Relaxed structures: Fm-3m ZrO2(110) on F-43m CdS(110)

4 cells of ZrO2(110) on 3 of CdS(110), with [1-10] along [1-1-2]; the film is strained by −0.1% and −0.1% in the plane and +0.2% along its normal. The learned potential PET-MAD placed the film on the substrate, for up to three pairs of terminations. DFT then relaxed up to 6 Å on each side of the interface, with the rest of the substrate held and the rest of the film rigid, and the same atoms of each slab alone.

The interface (33 Cd, 88 O, 33 S and 44 Zr atoms), relaxed in r2SCAN+rVV10:
198
Lattice="4.1451 5.862 0 -8.2902 5.862 0 0 0 56" pbc="T T F"
S -2.065 1.59 7.512
S -6.21 7.452 7.512
S -2.065 7.452 7.512
Cd 0.007 0.443 8.161
Cd -4.138 6.305 8.161
Cd 0.007 6.305 8.161
Cd -2.067 2.965 9.61
Cd 2.078 2.965 9.61
Cd -2.067 8.827 9.61
S -4.14 4.418 9.778
S 0.005 4.418 9.778
S -4.14 10.28 9.778
S -2.069 1.511 11.75
S -6.214 7.373 11.75
S -2.069 7.373 11.75
Cd 0.003 0.048 11.844
Cd -4.142 5.91 11.844
Cd 0.003 5.91 11.844
Cd -2.072 2.931 13.854
Cd 2.072 2.931 13.854
S -4.145 4.396 13.854
S 0 4.397 13.854
Cd -2.072 8.793 13.854
S -4.145 10.258 13.854
Cd 0 0 15.927
S -2.073 1.466 15.927
Cd -4.145 5.862 15.927
Cd 0 5.862 15.927
S -6.218 7.327 15.927
S -2.073 7.328 15.927
Cd -2.072 2.931 17.999
Cd 2.072 2.931 17.999
S -4.145 4.396 17.999
S 0 4.397 17.999
Cd -2.072 8.793 17.999
S -4.145 10.258 17.999
Cd 0 0 20.072
S -2.073 1.466 20.072
Cd -4.145 5.862 20.072
Cd 0 5.862 20.072
S -6.218 7.327 20.072
S -2.073 7.328 20.072
Cd -2.072 2.931 22.145
Cd 2.072 2.931 22.145
S -4.145 4.396 22.145
S 0 4.397 22.145
Cd -2.072 8.793 22.145
S -4.145 10.258 22.145
S -2.017 1.459 24.147
Cd -4.18 5.935 24.17
S -2.034 7.275 24.167
Cd -4.168 11.666 24.236
Cd 0.082 5.82 24.288
S -6.293 7.318 24.251
Cd -1.65 3.136 25.973
S -3.985 4.138 25.992
Cd -2.21 9.047 25.985
S -4.459 10.085 26.195
S 0.221 4.668 26.583
Cd -6.375 8.447 26.597
Cd -3.653 5.598 27.927
S -1.657 1.682 28.03
S -6.15 6.355 28.023
Cd 0.039 7.008 28.09
S -2.332 7.667 28.087
Cd -4.348 11.294 28.422
O -3.591 5.62 30.173
O -3.579 10.208 30.214
O 0.319 7.061 30.308
O 0.727 2.951 30.377
O -1.302 4.399 30.508
Zr -1.176 2.269 30.562
Zr -5.548 5.183 30.578
O 2.675 5.944 30.585
Zr -3.394 8.136 30.568
O -1.429 8.987 30.646
O -5.33 7.359 30.733
Zr 0.693 5.098 30.76
O -2.446 2.759 32.109
Zr -2.443 5.069 32.099
O -2.431 7.157 32.106
Zr -0.36 8.031 32.129
O -6.599 5.734 32.226
Zr -6.506 8.057 32.195
Zr -4.509 11.018 32.237
O -0.216 1.52 32.301
O 1.768 4.291 32.338
O -4.279 8.921 32.326
O -4.388 4.462 32.354
O -0.261 5.845 32.396
O -1.57 4.41 33.986
O 2.655 5.935 34.012
O -5.642 7.398 34.009
O -1.513 8.827 33.975
Zr -1.423 2.233 34.11
Zr -5.537 5.133 34.101
O 0.611 7.458 34.108
Zr -3.479 8.08 34.124
O -3.529 10.397 34.149
O 0.564 3.043 34.182
Zr 0.671 5.139 34.156
O -3.553 5.997 34.165
O -0.35 1.483 35.879
O -2.422 2.948 35.879
O -4.495 4.414 35.879
O 1.723 4.414 35.879
Zr -2.422 5.146 35.879
O -6.567 5.879 35.879
O -0.35 5.879 35.879
O -2.422 7.345 35.879
Zr -6.567 8.077 35.879
Zr -0.35 8.077 35.879
O -4.495 8.81 35.879
Zr -4.495 11.008 35.879
Zr -1.386 2.215 37.679
O 0.687 2.948 37.679
O -1.386 4.414 37.679
Zr -5.531 5.146 37.679
Zr 0.687 5.146 37.679
O -3.458 5.879 37.679
O 2.759 5.879 37.679
O -5.531 7.345 37.679
O 0.687 7.345 37.679
Zr -3.458 8.077 37.679
O -1.386 8.81 37.679
O -3.458 10.276 37.679
O -0.35 1.483 39.479
O -2.422 2.948 39.479
O -4.495 4.414 39.479
O 1.723 4.414 39.479
Zr -2.422 5.146 39.479
O -6.567 5.879 39.479
O -0.35 5.879 39.479
O -2.422 7.345 39.479
Zr -6.567 8.077 39.479
Zr -0.35 8.077 39.479
O -4.495 8.81 39.479
Zr -4.495 11.008 39.479
Zr -1.386 2.215 41.279
O 0.687 2.948 41.279
O -1.386 4.414 41.279
Zr -5.531 5.146 41.279
Zr 0.687 5.146 41.279
O -3.458 5.879 41.279
O 2.759 5.879 41.279
O -5.531 7.345 41.279
O 0.687 7.345 41.279
Zr -3.458 8.077 41.279
O -1.386 8.81 41.279
O -3.458 10.276 41.279
O -0.35 1.483 43.079
O -2.422 2.948 43.079
O -4.495 4.414 43.079
O 1.723 4.414 43.079
Zr -2.422 5.146 43.079
O -6.567 5.879 43.079
O -0.35 5.879 43.079
O -2.422 7.345 43.079
Zr -6.567 8.077 43.079
Zr -0.35 8.077 43.079
O -4.495 8.81 43.079
Zr -4.495 11.008 43.079
Zr -1.384 2.214 44.795
Zr -5.529 5.145 44.795
Zr 0.689 5.145 44.795
Zr -3.456 8.076 44.795
O 0.704 2.937 44.871
O -1.364 4.398 44.866
O -3.441 5.868 44.871
O 2.777 5.868 44.871
O -5.509 7.329 44.866
O 0.709 7.329 44.866
O -1.368 8.799 44.871
O -3.436 10.26 44.866
O -0.36 1.49 46.663
O -2.445 2.965 46.668
O -4.505 4.421 46.663
O 1.712 4.421 46.663
O -6.59 5.896 46.668
O -0.373 5.896 46.668
O -2.433 7.352 46.663
O -4.518 8.827 46.668
Zr -2.43 5.151 46.848
Zr -6.575 8.082 46.848
Zr -0.358 8.082 46.848
Zr -4.503 11.013 46.848
Zr -1.395 2.22 48.239
Zr -5.54 5.152 48.239
Zr 0.678 5.152 48.239
Zr -3.467 8.082 48.239
O 0.651 2.973 48.5
O -1.345 4.385 48.505
O -3.494 5.904 48.5
O 2.724 5.904 48.5
O -5.49 7.316 48.505
O 0.728 7.316 48.505
O -1.421 8.835 48.5
O -3.417 10.247 48.505

The strained slab of Fm-3m ZrO2(110) alone (88 O and 44 Zr atoms), relaxed in r2SCAN+rVV10:
132
Lattice="4.1451 5.862 0 -8.2902 5.862 0 0 0 32" pbc="T T F"
O 0.815 2.86 6.936
O -3.331 5.792 6.936
O 2.885 5.789 6.937
O -1.259 8.72 6.936
O -1.177 4.264 6.982
O -5.322 7.195 6.982
O 0.898 7.199 6.982
O -3.248 10.13 6.982
Zr -1.154 2.052 7.241
Zr -5.299 4.983 7.241
Zr 0.92 4.981 7.241
Zr -3.225 7.913 7.241
Zr -2.22 5.004 8.573
Zr -6.365 7.935 8.573
Zr -0.148 7.935 8.573
Zr -4.293 10.867 8.573
O -0.083 1.295 8.804
O -2.173 2.773 8.811
O -4.228 4.225 8.805
O 1.99 4.225 8.807
O -6.318 5.704 8.811
O -0.101 5.704 8.809
O -2.155 7.157 8.807
O -4.246 8.635 8.81
O -1.592 4.561 10.601
O -5.737 7.492 10.601
O 0.481 7.49 10.602
O -3.664 10.421 10.602
Zr -1.401 2.225 10.739
O 0.474 3.099 10.704
Zr -5.546 5.156 10.739
Zr 0.672 5.156 10.738
O -3.672 6.03 10.705
O 2.546 6.03 10.705
Zr -3.473 8.087 10.738
O -1.599 8.961 10.705
O -0.341 1.476 12.451
O -2.413 2.942 12.451
O -4.486 4.407 12.451
O 1.732 4.407 12.451
Zr -2.413 5.14 12.451
O -6.558 5.873 12.451
O -0.34 5.873 12.451
O -2.413 7.338 12.451
Zr -6.558 8.071 12.451
Zr -0.341 8.071 12.451
O -4.486 8.804 12.451
Zr -4.486 11.002 12.451
Zr -1.377 2.209 14.252
O 0.696 2.942 14.252
O -1.377 4.407 14.252
Zr -5.522 5.14 14.252
Zr 0.696 5.14 14.252
O -3.449 5.873 14.252
O 2.768 5.873 14.252
O -5.522 7.338 14.252
O 0.696 7.338 14.252
Zr -3.449 8.071 14.252
O -1.377 8.804 14.252
O -3.449 10.269 14.252
O -0.341 1.476 16.052
O -2.413 2.942 16.052
O -4.486 4.407 16.052
O 1.732 4.407 16.052
Zr -2.413 5.14 16.052
O -6.558 5.873 16.052
O -0.34 5.873 16.052
O -2.413 7.338 16.052
Zr -6.558 8.071 16.052
Zr -0.341 8.071 16.052
O -4.486 8.804 16.052
Zr -4.486 11.002 16.052
Zr -1.377 2.209 17.852
O 0.696 2.942 17.852
O -1.377 4.407 17.852
Zr -5.522 5.14 17.852
Zr 0.696 5.14 17.852
O -3.449 5.873 17.852
O 2.768 5.873 17.852
O -5.522 7.338 17.852
O 0.696 7.338 17.852
Zr -3.449 8.071 17.852
O -1.377 8.804 17.852
O -3.449 10.269 17.852
O -0.341 1.476 19.652
O -2.413 2.942 19.652
O -4.486 4.407 19.652
O 1.732 4.407 19.652
Zr -2.413 5.14 19.652
O -6.558 5.873 19.652
O -0.34 5.873 19.652
O -2.413 7.338 19.652
Zr -6.558 8.071 19.652
Zr -0.341 8.071 19.652
O -4.486 8.804 19.652
Zr -4.486 11.002 19.652
Zr -1.375 2.207 21.368
O 0.713 2.931 21.444
O -1.355 4.392 21.439
Zr -5.52 5.138 21.368
Zr 0.698 5.138 21.368
O -3.432 5.862 21.444
O 2.786 5.862 21.444
O -5.5 7.323 21.439
O 0.718 7.323 21.439
Zr -3.447 8.069 21.368
O -1.359 8.793 21.444
O -3.427 10.254 21.439
O -0.351 1.484 23.235
O -2.436 2.959 23.24
O -4.496 4.415 23.235
O 1.721 4.415 23.235
O -6.581 5.89 23.24
O -0.364 5.89 23.24
O -2.424 7.346 23.235
O -4.509 8.821 23.24
Zr -2.421 5.145 23.42
Zr -6.566 8.076 23.42
Zr -0.348 8.076 23.42
Zr -4.494 11.007 23.42
Zr -1.386 2.214 24.811
Zr -5.531 5.145 24.811
Zr 0.687 5.145 24.811
Zr -3.458 8.076 24.811
O 0.66 2.967 25.072
O -1.335 4.379 25.077
O -3.485 5.897 25.072
O 2.733 5.898 25.072
O -5.481 7.31 25.077
O 0.737 7.31 25.077
O -1.412 8.829 25.072
O -3.408 10.241 25.077
